Relaxed structures: Fm-3m KCl(100) on P63mc CdS(11-20)

5 cells of KCl(100) on 2 of CdS(11-20), with [031] along [1-101]; the film is strained by +3.0% and −3.1% in the plane and +0.3% along its normal. The learned potential PET-MAD placed the film on the substrate, for up to three pairs of terminations. DFT then relaxed up to 6 Å on each side of the interface, with the rest of the substrate held and the rest of the film rigid, and the same atoms of each slab alone.

The interface (36 Cd, 30 Cl, 30 K and 36 S atoms), relaxed in r2SCAN+rVV10:
132
Lattice="6.7608 7.1867 0 -6.7608 7.1867 0 0 0 50.4" pbc="T T F"
S 0.743 2.268 7.514
S -2.638 4.917 7.519
S 4.123 4.918 7.519
S 0.743 9.455 7.514
Cd -0.332 4.382 8.133
Cd -3.713 9.989 8.133
Cd 3.048 9.989 8.133
Cd -0.332 11.569 8.133
Cd -0.008 1.165 9.636
Cd -3.39 6.02 9.639
Cd 3.371 6.02 9.639
Cd -0.008 8.352 9.636
S 0.806 5.948 9.736
S -2.574 8.425 9.736
S 4.187 8.425 9.736
S 0.806 13.135 9.736
S 0.809 2.373 11.757
S -2.571 4.813 11.759
Cd -0.023 4.767 11.829
S 4.19 4.813 11.759
Cd -3.404 9.604 11.829
S 0.809 9.56 11.757
Cd 3.357 9.604 11.829
Cd -0.023 11.954 11.829
Cd 0.003 1.198 13.855
Cd -3.378 5.989 13.855
S 0.842 5.989 13.855
Cd 3.383 5.989 13.855
S -2.538 8.384 13.855
Cd 0.003 8.384 13.855
S 4.223 8.384 13.855
S 0.842 13.176 13.855
S 0.842 2.396 15.929
S -2.538 4.791 15.929
Cd 0.003 4.791 15.929
S 4.223 4.791 15.929
Cd -3.378 9.582 15.929
S 0.842 9.582 15.929
Cd 3.383 9.582 15.929
Cd 0.003 11.978 15.929
Cd 0.003 1.198 18.004
Cd -3.378 5.989 18.004
S 0.842 5.989 18.004
Cd 3.383 5.989 18.004
S -2.538 8.384 18.004
Cd 0.003 8.384 18.004
S 4.223 8.384 18.004
S 0.842 13.176 18.004
S 0.842 2.412 20.049
Cd 3.353 9.601 20.024
Cd -0.028 11.92 20.005
S -2.55 4.807 20.087
Cd 0.001 4.808 20.08
S 4.194 4.807 20.094
S 0.809 9.527 20.117
Cd -3.372 9.583 20.09
S 0.869 13.165 22.023
Cd 0 1.171 22.099
S 4.19 8.379 22.091
S 0.769 5.91 22.242
Cd 3.314 5.97 22.207
Cd -3.327 6.057 22.186
S -2.562 8.458 22.216
Cd -0.02 8.324 22.25
Cd 3.05 10.02 23.585
Cd -0.316 11.7 23.634
Cd -0.289 4.275 23.927
Cd -3.546 9.799 24.171
S 0.775 2.115 24.26
S -2.622 4.913 24.306
S 4.135 4.928 24.321
S 0.751 9.579 24.294
Cl -3.149 9.303 26.763
Cl -0.442 3.779 27.234
K 2.296 5.21 27.214
K -1.894 6.466 27.198
K -5.967 8.014 27.23
Cl -4.673 5.153 27.345
K 3.5 9.49 27.343
K -0.497 10.822 27.272
Cl 4.914 6.666 27.424
Cl 0.824 7.905 27.429
K -0.515 3.715 30.374
K -4.61 5.135 30.406
Cl 2.232 5.064 30.355
Cl -1.898 6.569 30.357
K 4.908 6.577 30.432
Cl -5.909 8.042 30.37
K 0.851 7.955 30.433
K -3.21 9.409 30.378
Cl 3.538 9.465 30.414
Cl -0.541 10.84 30.374
Cl -0.514 3.679 33.508
Cl -4.571 5.117 33.508
K 2.19 5.117 33.508
K -1.867 6.554 33.508
Cl 4.894 6.554 33.508
K -5.923 7.991 33.508
Cl 0.838 7.992 33.508
Cl -3.219 9.429 33.508
K 3.542 9.429 33.508
K -0.514 10.866 33.508
K -0.514 3.679 36.637
K -4.571 5.117 36.637
Cl 2.19 5.117 36.637
Cl -1.867 6.554 36.637
K 4.894 6.554 36.637
Cl -5.923 7.991 36.637
K 0.838 7.992 36.637
K -3.219 9.429 36.637
Cl 3.542 9.429 36.637
Cl -0.514 10.866 36.637
Cl -0.51 3.686 39.761
Cl -4.566 5.123 39.761
K 2.196 5.123 39.762
K -1.86 6.561 39.762
Cl 4.899 6.561 39.761
K -5.917 7.998 39.762
Cl 0.842 7.998 39.761
Cl -3.214 9.436 39.761
K 3.548 9.435 39.762
K -0.508 10.873 39.762
K -0.515 3.683 42.856
K -4.571 5.121 42.856
Cl 2.19 5.122 42.882
Cl -1.867 6.559 42.882
K 4.894 6.558 42.856
Cl -5.923 7.996 42.882
K 0.838 7.995 42.856
K -3.219 9.433 42.856
Cl 3.542 9.434 42.882
Cl -0.515 10.871 42.882

The strained slab of Fm-3m KCl(100) alone (30 Cl and 30 K atoms), relaxed in r2SCAN+rVV10:
60
Lattice="6.7608 7.1867 0 -6.7608 7.1867 0 0 0 28.8" pbc="T T F"
Cl -0.518 3.689 6.591
Cl -4.574 5.122 6.591
K 2.188 5.121 6.617
K -1.87 6.554 6.612
Cl 4.894 6.557 6.594
K -5.927 8.001 6.617
Cl 0.833 7.996 6.591
Cl -3.224 9.436 6.592
K 3.537 9.438 6.634
K -0.517 10.863 6.626
K -0.517 3.683 9.71
K -4.577 5.12 9.711
Cl 2.186 5.118 9.714
Cl -1.869 6.552 9.71
K 4.893 6.554 9.711
Cl -5.93 7.993 9.714
K 0.837 7.984 9.712
K -3.219 9.424 9.709
Cl 3.537 9.431 9.721
Cl -0.515 10.866 9.717
Cl -0.516 3.672 12.835
Cl -4.573 5.11 12.835
K 2.188 5.11 12.835
K -1.868 6.547 12.835
Cl 4.893 6.547 12.835
K -5.925 7.984 12.835
Cl 0.836 7.984 12.835
Cl -3.22 9.422 12.835
K 3.54 9.422 12.835
K -0.516 10.859 12.835
K -0.516 3.672 15.964
K -4.573 5.11 15.964
Cl 2.188 5.11 15.964
Cl -1.868 6.547 15.964
K 4.893 6.547 15.964
Cl -5.925 7.984 15.964
K 0.836 7.984 15.964
K -3.22 9.422 15.964
Cl 3.54 9.422 15.964
Cl -0.516 10.859 15.964
Cl -0.512 3.679 19.088
Cl -4.568 5.116 19.088
K 2.194 5.116 19.089
K -1.862 6.554 19.089
Cl 4.897 6.554 19.088
K -5.919 7.991 19.089
Cl 0.841 7.991 19.088
Cl -3.216 9.428 19.088
K 3.546 9.428 19.089
K -0.51 10.866 19.089
K -0.516 3.676 22.183
K -4.573 5.114 22.183
Cl 2.188 5.115 22.209
Cl -1.869 6.552 22.209
K 4.892 6.551 22.183
Cl -5.925 7.989 22.209
K 0.836 7.988 22.183
K -3.221 9.426 22.183
Cl 3.54 9.427 22.209
Cl -0.516 10.864 22.209
